Relaxed structures: I4/mcm Fe2B(101) on R-3m PtCoO2(01-12)

3 cells of Fe2B(101) on 3 of PtCoO2(01-12), with [10-1] along [20-2-1]; the film is strained by +2.8% and +0.4% in the plane and −1.8% along its normal. The learned potential PET-MAD placed the film on the substrate, for up to three pairs of terminations. DFT then relaxed up to 6 Å on each side of the interface, with the rest of the substrate held and the rest of the film rigid, and the same atoms of each slab alone.

The interface (21 B, 15 Co, 42 Fe, 30 O and 15 Pt atoms), relaxed in r2SCAN+rVV10:
123
Lattice="2.8154 6.1582 0 -5.6307 6.1582 0 0 0 35.84" pbc="T T F"
O -1.406 2.413 6.972
O -4.221 8.571 6.972
O -1.406 8.571 6.972
Co -2.812 3.49 7.483
Co 0.003 3.49 7.483
Pt -4.222 6.692 7.527
Pt -1.406 6.693 7.527
Pt 1.409 6.692 7.527
Co -2.812 9.648 7.483
O -4.221 4.723 7.939
O -1.405 4.723 7.939
O 1.41 4.723 7.939
O -2.815 3.092 9.287
O 0.001 3.092 9.287
O -2.815 9.25 9.287
Pt -0.001 1.155 9.831
Co -1.407 4.237 9.787
Co 1.408 4.237 9.787
Pt -2.816 7.313 9.831
Pt -0.001 7.313 9.831
Co -1.407 10.396 9.787
O -2.815 5.376 10.325
O 0.001 5.376 10.325
O -2.815 11.535 10.325
O -1.407 3.728 11.615
O 1.409 3.728 11.615
O -1.407 9.886 11.615
Pt -1.408 1.792 12.137
Co -2.815 4.871 12.137
Co 0 4.871 12.137
Pt -4.223 7.95 12.137
Pt -1.408 7.95 12.137
Co -2.815 11.029 12.137
O -4.221 6.022 12.663
O -1.406 6.023 12.658
O 1.409 6.023 12.658
O -2.808 4.376 13.959
O 0.014 4.381 13.957
O -2.798 10.534 13.957
Pt 0.022 2.444 14.444
Pt -2.789 8.595 14.449
Pt 0.004 8.591 14.448
Co -4.208 5.531 14.489
Co -1.395 5.536 14.488
Co 1.425 5.534 14.483
O 0.022 0.527 14.973
O -2.809 6.68 14.989
O 0.024 6.674 14.989
O -1.393 5.019 16.3
O 1.46 5.031 16.313
O -4.208 5.05 16.362
Pt -1.384 3.094 16.765
Pt -4.138 9.267 16.789
Co 0.003 0.044 16.876
Co -2.79 6.141 16.916
Co 0.039 6.109 16.935
Pt -1.358 9.272 16.878
O -1.381 7.298 17.175
O 1.432 7.334 17.357
O -4.201 7.356 17.481
Fe 0.11 3.449 18.81
Fe -4.567 5.213 18.822
Fe -0.865 7.427 18.934
B -4.408 7.487 18.943
Fe -1.938 4.943 19.196
B 0.129 5.512 19.189
Fe 1.859 7.012 19.211
B -0.728 9.568 19.157
Fe -2.832 9.163 19.259
Fe -1.952 2.792 20.375
Fe 1.776 4.876 20.366
Fe -2.916 6.906 20.357
B -5.04 6.363 20.566
B -0.364 4.349 20.654
B -1.287 8.446 20.686
Fe 0.658 2.378 20.844
Fe -4.043 4.459 20.968
Fe -0.287 6.506 20.982
Fe -1.917 4.969 21.975
Fe 1.861 7.032 21.955
Fe -2.87 9.076 21.959
B -0.905 3.048 22.24
B -1.877 7.15 22.266
B -2.819 11.241 22.275
Fe 0.702 4.544 22.52
Fe -4.006 6.596 22.503
Fe -0.227 8.657 22.534
Fe 0.646 2.349 23.578
Fe -0.292 6.451 23.59
Fe -1.237 10.558 23.588
B -1.492 1.797 23.858
B -2.43 5.902 23.858
B -3.369 10.008 23.858
Fe -1.434 3.981 24.123
Fe 2.32 6.034 24.123
Fe -2.372 8.086 24.123
Fe 0.69 4.511 25.189
Fe -4.002 6.564 25.189
Fe -0.249 8.617 25.189
B -3.006 4.643 25.454
B 0.748 6.696 25.454
B -3.944 8.749 25.454
Fe -0.442 2.036 25.719
Fe -1.38 6.142 25.719
Fe -2.319 10.247 25.719
Fe -1.453 3.938 26.784
Fe 2.301 5.991 26.784
Fe -2.392 8.044 26.784
B 0.173 5.437 27.049
B -4.52 7.49 27.049
B -0.766 9.542 27.049
Fe 1.169 3.516 27.314
Fe -3.523 5.569 27.314
Fe 0.231 7.621 27.314
Fe -0.461 1.993 28.38
Fe -1.4 6.099 28.38
Fe -2.338 10.204 28.38
B -0.403 4.178 28.645
B -5.095 6.231 28.645
B -1.342 8.283 28.645
Fe -2.531 3.624 28.909
Fe 1.222 5.677 28.909
Fe -3.47 7.729 28.909

The strained slab of I4/mcm Fe2B(101) alone (21 B and 42 Fe atoms), relaxed in r2SCAN+rVV10:
63
Lattice="2.8154 6.1582 0 -5.6307 6.1582 0 0 0 24" pbc="T T F"
Fe 0.235 3.327 6.957
Fe -4.457 5.379 6.957
Fe -0.703 7.432 6.957
B 0.217 5.483 7.315
B -4.475 7.536 7.315
B -0.721 9.588 7.315
Fe -1.847 5.005 7.385
Fe 1.907 7.058 7.385
Fe -2.785 9.11 7.385
Fe -1.889 2.823 8.471
Fe 1.864 4.876 8.471
Fe -2.828 6.929 8.471
B -0.292 4.373 8.759
B -4.984 6.426 8.759
B -1.23 8.479 8.759
Fe 0.688 2.436 9.091
Fe -4.005 4.488 9.091
Fe -0.251 6.541 9.091
Fe -1.874 4.979 10.112
Fe 1.879 7.031 10.112
Fe -2.813 9.084 10.112
B -0.909 3.038 10.411
B -1.847 7.144 10.411
B -2.786 11.249 10.411
Fe 0.733 4.556 10.649
Fe -3.959 6.609 10.649
Fe -0.206 8.662 10.649
Fe 0.676 2.363 11.729
Fe -4.016 4.415 11.729
Fe -0.262 6.468 11.729
B -1.457 1.807 12
B -2.395 5.913 12
B -3.334 10.018 12
Fe -1.399 3.992 12.265
Fe 2.355 6.044 12.265
Fe -2.337 8.097 12.265
Fe 0.725 4.522 13.331
Fe -3.967 6.575 13.331
Fe -0.214 8.627 13.331
B -2.971 4.654 13.595
B 0.783 6.706 13.595
B -3.909 8.759 13.595
Fe -0.407 2.047 13.86
Fe -1.345 6.152 13.86
Fe -2.284 10.258 13.86
Fe -1.418 3.949 14.926
Fe 2.336 6.001 14.926
Fe -2.357 8.054 14.926
B 0.207 5.447 15.191
B -4.485 7.5 15.191
B -0.731 9.553 15.191
Fe 1.204 3.526 15.456
Fe -3.488 5.579 15.456
Fe 0.266 7.632 15.456
Fe -0.426 2.004 16.521
Fe -1.365 6.109 16.521
Fe -2.303 10.215 16.521
B -0.368 4.188 16.786
B -5.06 6.241 16.786
B -1.307 8.294 16.786
Fe -2.496 3.634 17.051
Fe 1.258 5.687 17.051
Fe -3.435 7.74 17.051
